Relaxed structures from a DFT study of Mo(PF3)5 adsorbed on Si-terminated tetragonal MoSi2(112)

They can include metastable forms and reference structures, such as a clean host or a free molecule. Learned potentials proposed many of the starting structures, and made any amorphous part.

A slab (F15Mo33P5Si80), relaxed in rev-vdW-DF2 with the first 64 atoms held:
133
Lattice="12.8556 0 0 -0.0108 12.8556 0 0 0 27.5" pbc="T T F"
Si 0.033 0.033 6
Si 6.461 0.033 6
Si 3.244 3.247 6
Si 9.672 3.247 6
Si 0.028 6.461 6
Si 6.456 6.461 6
Si 3.239 9.675 6
Si 9.667 9.675 6
Si 4.03 0.817 6.673
Si 10.458 0.817 6.673
Si 0.814 4.031 6.673
Si 7.242 4.031 6.673
Si 4.025 7.245 6.673
Si 10.453 7.245 6.673
Si 0.808 10.459 6.673
Si 7.236 10.459 6.673
Mo 1.63 1.631 7.321
Mo 8.058 1.631 7.321
Mo 4.841 4.845 7.321
Mo 11.269 4.845 7.321
Mo 1.624 8.059 7.321
Mo 8.052 8.059 7.321
Mo 4.836 11.273 7.321
Mo 11.263 11.273 7.321
Si 5.657 2.445 7.968
Si 12.085 2.445 7.968
Si 2.44 5.659 7.968
Si 8.868 5.659 7.968
Si 5.652 8.873 7.968
Si 12.079 8.873 7.968
Si 2.435 12.087 7.968
Si 8.863 12.087 7.968
Si 0.015 0.015 8.641
Si 6.443 0.015 8.641
Si 3.226 3.229 8.641
Si 9.654 3.229 8.641
Si 0.01 6.443 8.641
Si 6.438 6.443 8.641
Si 3.221 9.657 8.641
Si 9.649 9.657 8.641
Mo 4.042 0.829 9.289
Mo 10.47 0.829 9.289
Mo 0.826 4.043 9.289
Mo 7.253 4.043 9.289
Mo 4.037 7.257 9.289
Mo 10.465 7.257 9.289
Mo 0.82 10.471 9.289
Mo 7.248 10.471 9.289
Si 1.642 1.643 9.937
Si 8.069 1.643 9.937
Si 4.853 4.857 9.937
Si 11.281 4.857 9.937
Si 1.636 8.071 9.937
Si 8.064 8.071 9.937
Si 4.847 11.285 9.937
Si 11.275 11.285 9.937
Si 5.639 2.427 10.609
Si 12.066 2.427 10.609
Si 2.422 5.641 10.609
Si 8.85 5.641 10.609
Si 5.633 8.855 10.609
Si 12.061 8.855 10.609
Si 2.417 12.069 10.609
Si 8.845 12.069 10.609
Mo 3.235 3.228 11.246
Mo 0.023 0.021 11.258
Mo 6.453 0.024 11.257
Mo 9.663 3.236 11.258
Mo 0.013 6.451 11.252
Mo 6.445 6.45 11.252
Mo 3.23 9.663 11.254
Mo 9.657 9.665 11.258
Si 4.024 0.813 11.843
Si 10.449 0.82 11.842
Si 0.818 4.033 11.85
Si 7.221 4.04 11.833
Si 10.443 7.246 11.845
Si 0.803 10.458 11.832
Si 7.222 10.459 11.837
Si 4.029 7.231 11.927
Si 1.637 1.623 12.721
Si 8.071 1.624 12.733
Si 11.275 4.837 12.715
Si 8.06 8.047 12.74
Si 4.844 11.266 12.745
Si 11.278 11.265 12.729
Si 4.833 4.855 12.79
Si 1.647 8.03 12.75
Mo 5.618 2.402 13.159
Mo 12.049 2.406 13.172
Mo 2.411 5.619 13.169
Mo 8.826 5.622 13.17
Mo 5.62 8.839 13.156
Mo 12.039 8.831 13.163
Mo 2.397 12.044 13.168
Mo 8.822 12.047 13.17
Si 3.251 3.205 13.832
Si 0.051 6.422 13.843
Si 6.425 6.443 13.836
Si 3.283 9.589 13.841
Si 6.476 -0.001 13.857
Si 9.707 3.208 13.859
Si 9.694 9.641 13.858
Si 0.055 12.852 13.86
Si 10.553 0.608 14.308
Si 4.075 0.67 14.318
Si 7.334 3.838 14.285
Si 0.86 3.907 14.316
Si 10.519 7.067 14.318
Si 0.915 10.247 14.279
Si 7.301 10.268 14.293
Si 4.111 7.059 14.749
F 0.853 7.98 16.446
F 5.056 3.838 16.453
F 7.289 7.819 16.549
F 5.149 10.189 16.753
F 2.796 10.199 17.098
F 2.785 3.762 17.156
F 0.785 5.759 17.287
P 4.083 4.639 17.426
Mo 4.024 6.989 17.436
P 1.675 7.062 17.46
P 4.062 9.338 17.545
F 7.205 5.67 17.554
P 6.372 7.024 17.583
F 4.536 3.885 18.745
F 0.958 7.603 18.767
F 7.037 7.639 18.88
F 4.281 10.055 18.935
P 3.889 6.8 19.75
F 2.831 5.777 20.349
F 5.129 6.299 20.597
F 3.5 8.024 20.67

A slab (F15Mo33P5Si80), relaxed in rev-vdW-DF2 with the first 64 atoms held:
133
Lattice="12.8556 0 0 -0.0108 12.8556 0 0 0 27.5" pbc="T T F"
Si 0.033 0.033 6
Si 6.461 0.033 6
Si 3.244 3.247 6
Si 9.672 3.247 6
Si 0.028 6.461 6
Si 6.456 6.461 6
Si 3.239 9.675 6
Si 9.667 9.675 6
Si 4.03 0.817 6.673
Si 10.458 0.817 6.673
Si 0.814 4.031 6.673
Si 7.242 4.031 6.673
Si 4.025 7.245 6.673
Si 10.453 7.245 6.673
Si 0.808 10.459 6.673
Si 7.236 10.459 6.673
Mo 1.63 1.631 7.321
Mo 8.058 1.631 7.321
Mo 4.841 4.845 7.321
Mo 11.269 4.845 7.321
Mo 1.624 8.059 7.321
Mo 8.052 8.059 7.321
Mo 4.836 11.273 7.321
Mo 11.263 11.273 7.321
Si 5.657 2.445 7.968
Si 12.085 2.445 7.968
Si 2.44 5.659 7.968
Si 8.868 5.659 7.968
Si 5.652 8.873 7.968
Si 12.079 8.873 7.968
Si 2.435 12.087 7.968
Si 8.863 12.087 7.968
Si 0.015 0.015 8.641
Si 6.443 0.015 8.641
Si 3.226 3.229 8.641
Si 9.654 3.229 8.641
Si 0.01 6.443 8.641
Si 6.438 6.443 8.641
Si 3.221 9.657 8.641
Si 9.649 9.657 8.641
Mo 4.042 0.829 9.289
Mo 10.47 0.829 9.289
Mo 0.826 4.043 9.289
Mo 7.253 4.043 9.289
Mo 4.037 7.257 9.289
Mo 10.465 7.257 9.289
Mo 0.82 10.471 9.289
Mo 7.248 10.471 9.289
Si 1.642 1.643 9.937
Si 8.069 1.643 9.937
Si 4.853 4.857 9.937
Si 11.281 4.857 9.937
Si 1.636 8.071 9.937
Si 8.064 8.071 9.937
Si 4.847 11.285 9.937
Si 11.275 11.285 9.937
Si 5.639 2.427 10.609
Si 12.066 2.427 10.609
Si 2.422 5.641 10.609
Si 8.85 5.641 10.609
Si 5.633 8.855 10.609
Si 12.061 8.855 10.609
Si 2.417 12.069 10.609
Si 8.845 12.069 10.609
Mo 0.023 0.023 11.249
Mo 9.658 9.656 11.248
Mo 6.446 0.024 11.251
Mo 3.235 3.237 11.258
Mo 9.663 3.234 11.25
Mo 6.446 6.449 11.258
Mo 0.019 6.452 11.259
Mo 3.23 9.664 11.258
Si 4.019 0.82 11.844
Si 0.803 4.03 11.844
Si 7.235 4.03 11.837
Si 4.016 7.247 11.841
Si 10.446 7.242 11.842
Si 0.789 10.466 11.83
Si 7.239 10.463 11.846
Si 10.464 0.805 11.926
Si 1.639 1.619 12.746
Si 8.076 1.6 12.737
Si 4.854 4.836 12.734
Si 11.279 4.84 12.745
Si 1.636 8.053 12.738
Si 8.06 8.05 12.72
Si 4.841 11.263 12.716
Si 11.253 11.284 12.784
Mo 5.618 2.402 13.168
Mo 12.055 2.412 13.158
Mo 2.398 5.619 13.171
Mo 8.83 5.615 13.168
Mo 5.615 8.835 13.173
Mo 12.038 8.832 13.164
Mo 2.393 12.048 13.167
Mo 8.835 12.052 13.165
Si 12.851 0.015 13.833
Si 9.713 3.159 13.825
Si 9.68 9.643 13.843
Si 6.479 12.848 13.843
Si 3.266 3.212 13.859
Si 0.041 6.428 13.859
Si 6.486 6.423 13.86
Si 3.264 9.637 13.859
Si 4.107 0.625 14.313
Si 7.348 3.814 14.293
Si 0.867 3.852 14.311
Si 4.112 7.044 14.308
Si 10.493 7.101 14.316
Si 0.872 10.295 14.28
Si 7.296 10.325 14.305
Si 10.526 0.705 14.75
F 1.051 0.934 16.43
F 7.231 1.082 16.544
F 10.787 4.162 16.46
F 10.394 10.301 16.691
F 12.645 11.021 17.029
F 7.766 11.686 17.123
F 8.614 3.686 17.312
Mo 10.561 0.833 17.447
P 8.277 0.304 17.464
P 12.853 1.37 17.547
P 10.102 3.142 17.476
P 11.175 11.428 17.504
F 0.457 2.889 17.638
F 7.444 0.456 18.803
F 0.849 0.831 18.766
F 10.464 3.972 18.775
F 11.222 10.634 18.871
P 10.424 0.9 19.768
F 9.399 1.904 20.442
F 9.96 12.468 20.571
F 11.668 1.267 20.676

A slab (F15Mo33P5Si80), relaxed in rev-vdW-DF2 with the first 64 atoms held:
133
Lattice="12.8556 0 0 -0.0108 12.8556 0 0 0 27.5" pbc="T T F"
Si 0.033 0.033 6
Si 6.461 0.033 6
Si 3.244 3.247 6
Si 9.672 3.247 6
Si 0.028 6.461 6
Si 6.456 6.461 6
Si 3.239 9.675 6
Si 9.667 9.675 6
Si 4.03 0.817 6.673
Si 10.458 0.817 6.673
Si 0.814 4.031 6.673
Si 7.242 4.031 6.673
Si 4.025 7.245 6.673
Si 10.453 7.245 6.673
Si 0.808 10.459 6.673
Si 7.236 10.459 6.673
Mo 1.63 1.631 7.321
Mo 8.058 1.631 7.321
Mo 4.841 4.845 7.321
Mo 11.269 4.845 7.321
Mo 1.624 8.059 7.321
Mo 8.052 8.059 7.321
Mo 4.836 11.273 7.321
Mo 11.263 11.273 7.321
Si 5.657 2.445 7.968
Si 12.085 2.445 7.968
Si 2.44 5.659 7.968
Si 8.868 5.659 7.968
Si 5.652 8.873 7.968
Si 12.079 8.873 7.968
Si 2.435 12.087 7.968
Si 8.863 12.087 7.968
Si 0.015 0.015 8.641
Si 6.443 0.015 8.641
Si 3.226 3.229 8.641
Si 9.654 3.229 8.641
Si 0.01 6.443 8.641
Si 6.438 6.443 8.641
Si 3.221 9.657 8.641
Si 9.649 9.657 8.641
Mo 4.042 0.829 9.289
Mo 10.47 0.829 9.289
Mo 0.826 4.043 9.289
Mo 7.253 4.043 9.289
Mo 4.037 7.257 9.289
Mo 10.465 7.257 9.289
Mo 0.82 10.471 9.289
Mo 7.248 10.471 9.289
Si 1.642 1.643 9.937
Si 8.069 1.643 9.937
Si 4.853 4.857 9.937
Si 11.281 4.857 9.937
Si 1.636 8.071 9.937
Si 8.064 8.071 9.937
Si 4.847 11.285 9.937
Si 11.275 11.285 9.937
Si 5.639 2.427 10.609
Si 12.066 2.427 10.609
Si 2.422 5.641 10.609
Si 8.85 5.641 10.609
Si 5.633 8.855 10.609
Si 12.061 8.855 10.609
Si 2.417 12.069 10.609
Si 8.845 12.069 10.609
Mo 0.024 0.014 11.246
Mo 6.452 0.023 11.257
Mo 3.234 3.237 11.252
Mo 9.657 3.237 11.251
Mo 0.019 6.449 11.254
Mo 6.446 6.451 11.258
Mo 3.231 9.666 11.257
Mo 9.657 9.663 11.258
Si 4.01 0.826 11.834
Si 10.462 0.819 11.849
Si 7.231 4.032 11.845
Si 4.011 7.245 11.838
Si 10.448 7.243 11.831
Si 0.802 10.455 11.843
Si 7.227 10.461 11.842
Si 0.817 4.017 11.927
Si 8.063 1.623 12.715
Si 4.848 4.833 12.741
Si 1.633 8.053 12.745
Si 8.066 8.052 12.73
Si 4.848 11.267 12.733
Si 11.27 11.265 12.722
Si 1.621 1.641 12.79
Si 11.29 4.817 12.75
Mo 5.614 2.408 13.171
Mo 12.054 2.406 13.169
Mo 2.408 5.625 13.156
Mo 8.828 5.618 13.163
Mo 5.611 8.834 13.17
Mo 12.042 8.83 13.168
Mo 2.396 12.044 13.159
Mo 8.826 12.048 13.172
Si 3.21 3.231 13.838
Si 9.693 3.208 13.842
Si 0.069 6.376 13.839
Si 0.029 12.848 13.833
Si 6.482 6.427 13.858
Si 3.254 9.641 13.857
Si 9.698 9.639 13.86
Si 6.483 12.851 13.859
Si 4.117 0.63 14.286
Si 10.504 0.694 14.316
Si 7.306 3.855 14.318
Si 10.552 7.042 14.28
Si 4.087 7.058 14.294
Si 0.853 10.312 14.318
Si 7.327 10.255 14.309
Si 0.885 3.864 14.747
F 10.465 4.767 16.445
F 1.851 0.661 16.457
F 4.062 4.618 16.544
F 1.866 7.014 16.718
F 12.379 7.001 17.13
F 12.434 0.566 17.152
F 10.415 2.547 17.29
P 0.867 1.454 17.427
Mo 0.79 3.803 17.435
P 11.296 3.857 17.459
P 0.81 6.152 17.54
F 3.973 2.506 17.623
P 3.136 3.857 17.596
F 1.321 0.704 18.748
F 10.575 4.396 18.766
F 3.785 4.522 18.877
F 1.064 6.871 18.924
P 0.655 3.62 19.749
F 12.46 2.592 20.352
F 1.899 3.131 20.596
F 0.258 4.845 20.665

A slab (F15Mo33P5Si80), relaxed in rev-vdW-DF2 with the first 64 atoms held:
133
Lattice="12.8556 0 0 -0.0108 12.8556 0 0 0 27.5" pbc="T T F"
Si 0.033 0.033 6
Si 6.461 0.033 6
Si 3.244 3.247 6
Si 9.672 3.247 6
Si 0.028 6.461 6
Si 6.456 6.461 6
Si 3.239 9.675 6
Si 9.667 9.675 6
Si 4.03 0.817 6.673
Si 10.458 0.817 6.673
Si 0.814 4.031 6.673
Si 7.242 4.031 6.673
Si 4.025 7.245 6.673
Si 10.453 7.245 6.673
Si 0.808 10.459 6.673
Si 7.236 10.459 6.673
Mo 1.63 1.631 7.321
Mo 8.058 1.631 7.321
Mo 4.841 4.845 7.321
Mo 11.269 4.845 7.321
Mo 1.624 8.059 7.321
Mo 8.052 8.059 7.321
Mo 4.836 11.273 7.321
Mo 11.263 11.273 7.321
Si 5.657 2.445 7.968
Si 12.085 2.445 7.968
Si 2.44 5.659 7.968
Si 8.868 5.659 7.968
Si 5.652 8.873 7.968
Si 12.079 8.873 7.968
Si 2.435 12.087 7.968
Si 8.863 12.087 7.968
Si 0.015 0.015 8.641
Si 6.443 0.015 8.641
Si 3.226 3.229 8.641
Si 9.654 3.229 8.641
Si 0.01 6.443 8.641
Si 6.438 6.443 8.641
Si 3.221 9.657 8.641
Si 9.649 9.657 8.641
Mo 4.042 0.829 9.289
Mo 10.47 0.829 9.289
Mo 0.826 4.043 9.289
Mo 7.253 4.043 9.289
Mo 4.037 7.257 9.289
Mo 10.465 7.257 9.289
Mo 0.82 10.471 9.289
Mo 7.248 10.471 9.289
Si 1.642 1.643 9.937
Si 8.069 1.643 9.937
Si 4.853 4.857 9.937
Si 11.281 4.857 9.937
Si 1.636 8.071 9.937
Si 8.064 8.071 9.937
Si 4.847 11.285 9.937
Si 11.275 11.285 9.937
Si 5.639 2.427 10.609
Si 12.066 2.427 10.609
Si 2.422 5.641 10.609
Si 8.85 5.641 10.609
Si 5.633 8.855 10.609
Si 12.061 8.855 10.609
Si 2.417 12.069 10.609
Si 8.845 12.069 10.609
Mo 3.235 3.228 11.247
Mo 6.445 6.451 11.249
Mo 0.023 0.022 11.258
Mo 6.452 0.024 11.258
Mo 9.663 3.237 11.257
Mo 0.013 6.451 11.252
Mo 3.23 9.663 11.251
Mo 9.658 9.664 11.259
Si 4.025 0.814 11.842
Si 10.448 0.819 11.842
Si 0.818 4.034 11.846
Si 7.227 4.034 11.836
Si 10.442 7.247 11.843
Si 0.802 10.458 11.83
Si 7.224 10.458 11.843
Si 4.03 7.234 11.925
Si 1.634 1.623 12.722
Si 8.067 1.629 12.745
Si 11.273 4.836 12.717
Si 1.645 8.03 12.741
Si 8.061 8.048 12.744
Si 4.843 11.268 12.746
Si 11.275 11.267 12.736
Si 4.827 4.853 12.777
Mo 5.616 2.405 13.163
Mo 12.048 2.408 13.173
Mo 2.413 5.625 13.166
Mo 8.826 5.621 13.166
Mo 5.621 8.841 13.158
Mo 12.042 8.829 13.168
Mo 2.396 12.044 13.168
Mo 8.822 12.047 13.171
Si 3.248 3.213 13.836
Si 0.055 6.426 13.848
Si 6.41 6.446 13.823
Si 3.275 9.591 13.834
Si 6.471 0 13.859
Si 9.685 3.212 13.858
Si 9.69 9.64 13.86
Si 0.045 12.854 13.859
Si 10.528 0.638 14.31
Si 4.06 0.687 14.315
Si 0.85 3.925 14.307
Si 7.274 3.901 14.297
Si 10.521 7.062 14.314
Si 0.9 10.264 14.279
Si 7.291 10.279 14.309
Si 4.087 7.144 14.752
F 4.212 10.586 16.439
F 4.381 3.907 16.543
F 7.481 7.479 16.456
F 0.77 7.104 16.686
F 2.138 4.471 17.138
F 1.49 9.342 17.087
F 7.013 5.292 17.28
P 3.619 4.956 17.473
P 6.469 6.775 17.468
Mo 4.161 7.236 17.451
P 1.899 7.858 17.521
P 4.691 9.531 17.538
F 6.209 10.001 17.584
F 3.771 4.118 18.808
F 7.305 7.119 18.767
F 4.185 10.376 18.775
F 1.104 7.866 18.887
P 4.252 7.106 19.772
F 5.232 6.048 20.43
F 2.967 6.704 20.602
F 4.683 8.34 20.666
